Relaxed structures: Fd-3m MgAl2O4(111) on R-3m AgScO2(0001)

2 cells of MgAl2O4(111) on 6 of AgScO2(0001), with [1-10] along [1-100]; the film is strained by −2.8% and −2.8% in the plane and +1.4% along its normal. The learned potential PET-MAD placed the film on the substrate, for up to three pairs of terminations. DFT then relaxed up to 6 Å on each side of the interface, with the rest of the substrate held and the rest of the film rigid, and the same atoms of each slab alone.

The interface (18 Ag, 32 Al, 16 Mg, 100 O and 18 Sc atoms), relaxed in r2SCAN+rVV10:
184
Lattice="-4.7991 -2.7708 0 4.7991 -8.3122 0 0 0 50.4" pbc="T T F"
Ag 0.099 -9.171 6.913
Ag -1.501 -6.401 6.913
Ag -3.1 -3.63 6.913
O 0.014 -11.069 8.306
O -1.586 -8.298 8.306
O -3.185 -5.528 8.306
O 1.587 -8.313 8.387
O -0.013 -5.542 8.387
O -1.613 -2.772 8.387
Sc 3.18 -7.393 9.319
Sc 1.581 -4.622 9.319
Sc -0.019 -1.852 9.319
Sc 1.617 -10.142 9.443
Sc 0.018 -7.371 9.443
Sc -1.582 -4.601 9.443
O -0.027 -9.247 10.408
O 3.223 -9.218 10.398
O -1.627 -6.477 10.408
O 1.623 -6.447 10.398
O -3.227 -3.706 10.408
O 0.023 -3.676 10.398
Ag 0 -9.236 12.46
Ag -1.6 -6.465 12.46
Ag 1.6 -6.465 12.46
Ag -3.199 -3.694 12.46
Ag 0 -3.694 12.46
Ag -1.6 -0.924 12.46
O 0 -9.236 14.527
O -1.6 -6.465 14.527
O 1.6 -6.465 14.527
O -3.199 -3.694 14.527
O 0 -3.694 14.527
O -1.6 -0.924 14.527
Sc 1.6 -8.312 15.556
Sc 0 -5.542 15.556
Sc 3.199 -5.542 15.556
Sc -1.6 -2.771 15.556
Sc 1.6 -2.771 15.556
Sc 0 0 15.556
O 0 -7.389 16.584
O 3.199 -7.389 16.584
O -1.6 -4.618 16.584
O 1.6 -4.618 16.584
O -3.199 -1.847 16.584
O 0 -1.847 16.584
Ag 0 -7.389 18.651
Ag 3.199 -7.389 18.651
Ag -1.6 -4.618 18.651
Ag 1.6 -4.618 18.651
Ag -3.199 -1.847 18.651
Ag 0 -1.847 18.651
O 1.515 -10.14 20.704
O -1.577 -4.703 20.69
O 1.623 -4.717 20.743
O -0.04 -1.831 20.667
O -0.048 -7.417 20.77
O 3.205 -7.323 20.751
Sc 3.192 -9.212 21.683
Sc -3.239 -3.678 21.66
Sc -0.031 -3.737 21.666
Sc -0.013 -9.283 21.834
Sc -1.587 -6.484 21.767
Sc 1.538 -6.49 21.814
O 1.563 -2.773 22.496
O -1.623 -2.774 22.56
O 1.59 -8.309 22.663
O -0.034 -5.592 22.934
O -0.009 -0.061 22.908
O 3.173 -5.601 23.141
Ag 1.917 -9.374 24.421
Ag 1.5 -2.833 24.44
Ag -1.425 -3.306 24.545
Al 3.159 -5.702 24.928
Mg -0.064 -5.678 25.125
Mg -0.028 -0.269 25.213
O 3.883 -6.99 25.927
O 1.691 -5.717 25.941
O -0.914 -7.215 25.956
O -3.193 -2.954 26.213
O -0.89 -1.633 26.226
O 1.543 -8.487 26.298
O -0.856 -4.348 26.3
O 1.537 -2.953 26.383
Al -0.021 -8.496 27.206
Al 2.338 -7.138 27.198
Al -2.444 -1.588 27.248
Al -2.458 -4.312 27.286
Al 2.335 -4.319 27.26
Al -0.084 -2.945 27.291
O 3.153 -5.736 28.098
O 0.813 -7.22 28.317
O -1.667 -2.947 28.265
O 0.8 -9.716 28.372
O 2.976 -8.461 28.37
O -1.813 -5.757 28.393
O 0.851 -4.222 28.394
O 0.832 -1.727 28.424
Mg -0.062 -5.717 29.074
Mg -0.052 -0.188 29.061
Al 1.543 -8.49 29.609
Al 1.546 -2.959 29.629
Mg 3.142 -5.725 30.108
Mg -1.657 -2.954 30.182
O 2.263 -7.25 30.849
O -2.536 -4.48 30.849
O 2.265 -9.739 30.851
O 0.104 -8.493 30.851
O 2.265 -4.197 30.851
O 0.104 -2.952 30.851
O -0.054 -5.723 30.992
O -0.054 -0.182 30.992
Al 0.744 -9.879 31.97
Al 3.144 -8.494 31.97
Al 0.744 -7.109 31.97
Al -1.655 -5.724 31.97
Al 0.744 -4.338 31.97
Al 0.744 -1.568 31.97
O 1.543 -8.495 32.949
O 1.543 -2.954 32.949
O 4.024 -7.25 33.091
O -0.775 -6.967 33.091
O 1.384 -5.724 33.089
O -0.775 -4.479 33.091
O -3.415 -2.954 33.089
O -0.775 -1.425 33.091
Mg 3.145 -5.724 33.788
Mg -1.654 -2.953 33.788
Al -0.055 -5.723 34.329
Al -0.055 -0.182 34.329
Mg 1.543 -8.494 34.87
Mg 1.543 -2.953 34.87
O 0.663 -10.021 35.567
O 3.304 -8.493 35.569
O 0.665 -6.968 35.568
O -1.495 -5.723 35.569
O 0.663 -4.48 35.567
O 0.665 -1.427 35.568
O 3.145 -5.723 35.71
O -1.654 -2.953 35.71
Al -0.855 -7.109 36.688
Al 3.943 -7.109 36.688
Al 1.544 -5.724 36.688
Al -0.856 -4.339 36.688
Al -3.255 -2.953 36.688
Al -0.855 -1.567 36.688
O -0.057 -5.724 37.667
O -0.057 -0.183 37.667
O -0.216 -8.495 37.807
O 2.424 -6.967 37.809
O 2.424 -4.479 37.809
O -2.375 -4.196 37.809
O -0.215 -2.954 37.807
O -2.375 -1.708 37.809
Mg 1.545 -2.952 38.538
Mg 1.547 -8.496 38.592
Al 3.137 -5.711 39.049
Al -1.652 -2.958 39.062
Mg -0.077 -5.686 39.623
Mg -0.035 -0.216 39.579
O -0.964 -1.678 40.25
O -0.901 -7.278 40.252
O 3.885 -7.007 40.3
O 1.714 -5.768 40.254
O -0.956 -4.162 40.257
O -3.103 -2.912 40.251
O 1.559 -2.975 40.413
O 1.544 -8.49 40.591
Al -0.137 -8.476 41.407
Al 2.369 -7.029 41.408
Al -2.4 -1.66 41.378
Al -2.437 -4.376 41.487
Al 2.325 -4.303 41.515
Al -0.029 -2.986 41.486
O -1.739 -5.74 42.425
O 3.154 -5.74 42.388
O 0.801 -4.271 42.422
O -1.665 -2.933 42.391
O 0.801 -1.662 42.368
O 0.788 -9.763 42.681
O 3.022 -8.474 42.682
O 0.797 -7.201 42.702
Mg -0.119 -5.611 43.162
Mg 0.012 -0.299 43.152
Al 1.543 -8.493 43.54

The strained slab of Fd-3m MgAl2O4(111) alone (32 Al, 16 Mg and 64 O atoms), relaxed in r2SCAN+rVV10:
112
Lattice="-4.7991 -2.7708 0 4.7991 -8.3122 0 0 0 32" pbc="T T F"
Al 3.139 -5.748 6.837
Mg 0.003 -0.316 7.139
Mg -0.143 -5.605 7.172
O -0.905 -7.23 7.628
O 3.887 -7.045 7.627
O 1.645 -5.757 7.628
O 1.52 -8.486 7.928
O -0.939 -4.225 7.923
O 1.542 -2.983 7.917
O -3.178 -2.941 7.896
O -0.933 -1.645 7.896
Al -2.454 -1.603 8.842
Al 0.02 -8.519 8.93
Al 2.299 -7.203 8.929
Al -2.479 -4.315 8.852
Al -0.092 -2.937 8.853
Al 2.272 -4.247 8.952
O 3.13 -5.732 9.718
O -1.68 -2.942 9.918
O 0.786 -7.214 10.014
O 0.781 -9.725 10.063
O 2.963 -8.465 10.062
O -1.818 -5.763 10.054
O 0.831 -4.233 10.055
O 0.828 -1.746 10.053
Mg -0.049 -0.227 10.731
Mg -0.09 -5.697 10.765
Al 1.538 -8.515 11.302
Al 1.524 -2.949 11.283
Mg 3.127 -5.728 11.766
Mg -1.67 -2.961 11.815
O 2.251 -9.745 12.521
O 0.09 -8.499 12.521
O 2.249 -7.256 12.52
O -2.55 -4.485 12.52
O 2.251 -4.203 12.521
O 0.09 -2.958 12.521
O -0.068 -5.729 12.662
O -0.068 -0.188 12.662
Al 0.73 -9.885 13.641
Al 3.13 -8.5 13.641
Al 0.73 -7.115 13.641
Al -1.669 -5.729 13.641
Al 0.73 -4.343 13.641
Al 0.73 -1.574 13.641
O 1.529 -8.501 14.62
O 1.529 -2.959 14.62
O 4.01 -7.255 14.761
O -0.789 -6.973 14.762
O 1.37 -5.73 14.76
O -0.789 -4.484 14.761
O -3.429 -2.959 14.76
O -0.789 -1.431 14.762
Mg 3.131 -5.729 15.459
Mg -1.668 -2.958 15.459
Al -0.069 -5.729 16
Al -0.069 -0.188 16
Mg 1.529 -8.5 16.541
Mg 1.529 -2.959 16.541
O 0.649 -10.027 17.238
O 3.29 -8.499 17.239
O 0.651 -6.974 17.239
O -1.509 -5.728 17.239
O 0.649 -4.485 17.238
O 0.651 -1.432 17.239
O 3.131 -5.729 17.38
O -1.668 -2.958 17.38
Al -0.869 -7.114 18.359
Al 3.929 -7.115 18.359
Al 1.53 -5.729 18.359
Al -0.869 -4.344 18.359
Al -3.269 -2.958 18.359
Al -0.869 -1.573 18.359
O -0.07 -5.73 19.338
O -0.07 -0.189 19.338
O -0.229 -8.501 19.478
O 2.41 -6.973 19.48
O 2.41 -4.484 19.479
O -2.389 -4.202 19.48
O -0.229 -2.959 19.478
O -2.389 -1.714 19.479
Mg 1.531 -2.958 20.209
Mg 1.533 -8.502 20.263
Al 3.123 -5.717 20.719
Al -1.666 -2.963 20.733
Mg -0.049 -0.222 21.249
Mg -0.09 -5.691 21.293
O -0.915 -7.284 21.923
O 1.7 -5.774 21.924
O -0.97 -4.168 21.928
O -3.117 -2.918 21.922
O -0.978 -1.684 21.92
O 3.871 -7.013 21.971
O 1.545 -2.981 22.084
O 1.53 -8.496 22.262
Al -2.414 -1.666 23.048
Al -0.151 -8.482 23.077
Al 2.356 -7.034 23.078
Al -2.451 -4.382 23.157
Al 2.311 -4.309 23.186
Al -0.043 -2.991 23.157
O 0.788 -1.668 24.038
O -1.753 -5.746 24.095
O 3.14 -5.746 24.059
O 0.787 -4.277 24.093
O -1.679 -2.938 24.062
O 0.774 -9.768 24.352
O 3.008 -8.48 24.353
O 0.783 -7.206 24.373
Mg -0.133 -5.617 24.832
Mg -0.002 -0.305 24.823
Al 1.529 -8.498 25.211
